Relaxed surfaces of GeCdLi3P3 (Cc)

Miller indices refer to the conventional cell with roughly a = 7.2 Å, b = 12.3 Å, c = 7.1 Å, beta = 107.7°. A slab's termination, or an adsorbate's site, needn't be the most stable one. Unless it was free, the lattice is the bulk crystal's, which may come from another functional.

A (010) slab (4 Cd, 4 Ge, 12 Li and 12 P atoms), relaxed in r2SCAN:
32
Lattice="7.0738 0 0 2.2719 6.7866 0 0 0 24.8355" pbc="T T F"
Li 6.19 1.815 7.122
P 3.763 2.321 7.133
P 8.145 6.131 7.099
Ge 3.859 0.14 7.671
Cd 1.777 3.783 7.721
P 4.684 5.9 9.114
Li 7.074 0.034 9.3
Li 2.351 1.58 9.278
Li 4.786 3.3 9.304
Li 7.001 5.032 9.325
P 7.208 2.572 9.476
Li 3.59 5.12 11.238
Cd 3.627 0.011 11.38
P 8.272 5.701 11.39
P 3.373 2.613 11.471
Ge 8.144 3.337 11.457
P 6.91 2.613 13.364
Ge 4.607 3.337 13.378
P 4.735 5.701 13.446
Cd 0.09 0.011 13.455
Li 7.127 5.12 13.598
P 3.671 2.572 15.359
Li 3.537 0.034 15.535
Li 1.249 3.3 15.532
Li 3.464 5.032 15.511
Li 5.888 1.58 15.558
P 8.221 5.9 15.721
Cd 5.314 3.783 17.114
Ge 0.322 0.14 17.165
Li 2.653 1.815 17.713
P 7.3 2.321 17.703
P 4.608 6.131 17.737

A (001) slab (4 Cd, 4 Ge, 12 Li and 12 P atoms), relaxed in r2SCAN with the first 16 atoms held:
32
Lattice="7.1379 0 0 -3.55 6.1925 0 0 0 26.1908" pbc="T T F"
Li 5.051 2.638 10.544
Li 1.311 4.624 10.614
P 6.294 0.436 11.19
P -1.081 4.722 11.438
P 2.75 2.735 11.531
Ge 3.843 4.742 12.135
Li 3.875 0.529 12.233
Cd 0.225 2.549 12.293
Li -0.787 4.723 13.898
Li 2.797 2.466 13.968
P 3.823 4.705 14.544
P 4.072 0.44 14.792
P 0.442 2.774 14.885
Ge 1.639 4.721 15.489
Cd 1.537 0.491 15.647
Li 5.107 2.654 15.587
Li 3.853 0.39 7.096
Li 3.977 4.405 7.09
P 1.382 0.374 7.927
P 5.18 2.293 8.067
P 1.634 4.708 8.058
Ge 6.376 0.392 8.8
Li -0.846 4.489 8.825
Cd 2.6 2.406 8.882
Li 3.918 0.676 17.253
Li 0.313 2.669 17.312
P 1.676 4.594 17.908
P 5.044 2.691 18.216
P 1.714 0.754 18.347
Cd 6.362 0.548 18.642
Li -0.843 4.736 18.824
Ge 2.835 2.759 18.901

A (13-3) slab (10 Cd, 10 Ge, 30 Li and 30 P atoms), relaxed in r2SCAN with the first 16 atoms held:
80
Lattice="12.385 0 0 4.2788 11.7007 0 0 0 22.9109" pbc="T T F"
Ge 5.699 3.722 11.343
P 11.867 8.01 11.282
Li 5.694 0.822 11.43
P 11.872 2.046 11.362
P 7.607 2.402 11.416
Ge 9.984 9.458 11.423
Li 9.63 0.88 11.475
P 3.749 2.4 11.531
Cd 1.469 3.74 11.523
Li 9.824 3.7 11.477
Li 14.065 6.616 11.469
Li 5.771 9.55 11.478
Li 9.859 6.511 11.628
P 3.768 7.948 11.629
P 7.973 8.22 11.551
Cd 13.984 9.513 11.577
Li 9.833 0.622 7.149
P 7.568 2.168 7.067
Li 5.748 6.599 7.083
Li 5.58 0.56 7.211
Li 9.733 6.587 7.163
P 11.864 7.758 7.199
P 3.82 2.326 7.312
P 3.865 8.172 7.261
P 7.637 8.284 7.339
Li 1.517 3.518 7.391
P 11.817 2.038 7.512
Ge 5.789 3.231 7.849
Cd 13.896 9.053 7.782
Ge 5.681 9.337 7.759
Li 10.021 9.219 7.851
Cd 9.59 3.252 8.064
Ge 11.922 6.697 9.218
Li 11.964 3.763 9.328
P 5.687 5.028 9.323
Ge 11.852 0.695 9.356
Li 7.661 0.813 9.381
Li 3.443 3.789 9.364
P 9.952 5.345 9.434
P 13.826 5.31 9.359
Li 3.64 6.628 9.409
P 5.701 11.009 9.37
P 14.134 11.115 9.408
Cd 3.576 0.822 9.472
Cd 7.717 6.663 9.477
Li 7.887 9.612 9.487
Li 3.683 9.417 9.606
P 9.961 10.932 9.576
P 5.63 5.146 13.306
Ge 11.902 0.71 13.378
P 9.991 10.794 13.419
Li 7.69 3.751 13.549
Ge 3.686 6.563 13.504
Li 3.724 9.492 13.549
Li 7.751 9.737 13.507
Li 3.604 0.881 13.649
Cd 7.667 0.864 13.625
P 14.049 5.321 13.619
Li 11.956 6.716 13.567
P 14.18 11.166 13.572
Li 3.785 3.583 13.748
P 9.924 5.133 13.684
Cd 7.715 6.653 13.669
P 5.706 11.114 13.676
Ge 9.886 3.297 14.936
Ge 10.075 9.127 15.05
Li 13.892 9.141 15.001
Cd 1.634 3.256 15.244
P 11.762 2.041 15.332
Cd 5.724 9.043 15.314
P 3.618 7.738 15.479
P 8.005 2.44 15.744
Li 5.699 3.56 15.69
P 3.75 2.164 15.77
P 11.816 8.072 15.796
P 8.091 8.229 15.764
Li 2.146 0.466 15.916
Li 9.717 0.637 15.884
Li 9.895 6.456 15.929
Li 13.924 6.508 15.853

A (13-1) slab (8 Cd, 8 Ge, 24 Li and 24 P atoms), relaxed in r2SCAN with the first 32 atoms held:
64
Lattice="8.3136 0 0 1.9719 10.6382 0 0 0 26.4256" pbc="T T F"
Ge 2.054 8.982 10.542
Ge 2.125 1.796 10.674
Cd 6.33 2.038 10.68
Li 4.216 5.47 10.666
Li 8.373 5.47 10.666
Cd 6.259 9.067 10.769
P 2.137 6.811 11.359
P 3.972 10.168 11.388
P 4.043 2.982 11.519
P 8.601 3.042 11.489
P 8.53 10.158 11.454
P 6.294 6.562 11.708
Li 2.13 4.453 12.279
Li 4.209 7.75 12.34
Li 8.366 7.796 12.275
Li 8.401 0.727 12.531
Ge 4.168 3.046 13.895
Ge 6.21 6.498 14.027
Cd 2.103 6.739 14.033
Li 4.145 10.171 14.018
Li 8.302 10.171 14.018
Cd 8.373 3.13 14.121
P 4.251 0.875 14.711
P 6.086 4.231 14.741
P 2.33 4.222 14.807
P 4.373 7.743 14.841
P 8.129 7.684 14.872
P 8.408 0.626 15.061
Li 2.166 1.859 15.628
Li 6.216 9.154 15.632
Li 6.323 1.813 15.693
Li 4.173 5.429 15.883
Ge 8.295 7.87 6.981
Li 4.196 0.746 7.425
Li 0.209 0.708 7.479
Ge 6.366 4.34 7.601
Cd 4.19 8.101 7.765
P 6.364 2.104 7.895
Cd 2.175 4.404 7.885
P 4.452 5.503 7.967
P 8.238 5.568 8.025
P 6.474 9.034 8.077
P 1.872 8.936 8.157
P 2.203 1.889 8.338
Li 4.297 3.043 8.97
Li 8.411 3.006 9.022
Li 8.299 10.305 8.986
Li 6.388 6.772 9.199
Ge 8.287 7.738 17.273
Ge 8.347 0.655 17.376
Li 2.15 4.241 17.431
Li 6.245 4.274 17.442
Cd 4.188 0.887 17.49
Cd 4.161 7.866 17.49
P 1.863 8.972 18.092
P 6.457 8.939 18.189
P 1.885 1.738 18.268
P 6.514 1.837 18.26
P 8.36 5.679 18.306
P 4.174 5.475 18.408
Li 8.389 3.216 19.129
Li 2.167 6.609 19.316
Li 6.2 6.625 19.287
Li 8.306 10.238 19.313

A (11-2) slab (8 Cd, 8 Ge, 24 Li and 24 P atoms), relaxed in r2SCAN with the first 23 atoms held:
64
Lattice="7.1379 0 0 -1.0879 12.4109 0 0 0 27.6584" pbc="T T F"
Cd 6.251 7.352 11.756
P 4.949 5.092 11.897
Li 4.899 10.1 11.982
Li 5.001 0.329 12.21
Li 3.923 2.896 12.623
P 2.507 10.628 12.622
Ge 2.765 5.616 12.684
Li 1.501 8.391 12.996
P 1.568 3.651 13.228
Ge 0.293 11.021 13.198
P 6.338 9.006 13.775
Li 6.232 3.929 13.884
P 5.197 1.637 14.412
Cd 3.813 9.262 14.516
P 2.744 6.888 14.73
Li 2.801 11.958 14.691
Cd 2.663 2.142 15.103
P 0.273 12.292 15.244
Li 1.311 4.89 15.329
Li 0.325 7.53 15.557
Ge 6.315 0.406 16.031
P 6.057 5.418 15.969
Li -0.753 10.097 15.97
Li 6.343 2.111 7.335
Li 3.939 9.928 7.735
P 5.172 12.059 7.713
P 3.836 4.645 7.953
P 1.39 10.224 8.443
Li 2.388 2.718 8.552
Cd 4.175 6.857 8.928
Cd 2.885 12.131 8.961
Li 1.652 5.236 9.066
Li 0.342 8.212 9.227
Ge -0.651 10.929 9.236
P 0.017 3.395 9.29
Li 6.216 1.148 9.76
Ge 4.891 3.812 9.831
P 5.15 8.926 9.836
P 3.822 1.778 10.423
Li 2.606 9.284 10.509
P 1.669 6.855 10.985
Cd 1.331 2.031 11.214
Li 0.3 4.744 11.369
P -0.827 12.063 11.382
Li 5.117 3.182 16.322
Ge 3.871 5.787 16.514
P 4.027 10.865 16.585
P 2.775 3.799 17.125
Li 1.584 11.19 17.311
P 0.469 8.903 17.772
Cd 0.273 4.028 17.939
P 6.311 1.615 18.071
Li 6.159 6.618 18.254
Li 3.77 1.966 18.431
P 3.767 7.091 18.478
Cd 5.096 9.377 18.527
Ge 1.501 7.241 18.802
Li 3.729 11.871 19.107
Ge 0.415 0.087 19.411
P 2.571 0.185 19.473
Li 2.861 4.919 19.54
P 0.535 5.662 19.99
Li 0.665 10.272 20.142
P 5.406 10.925 20.569
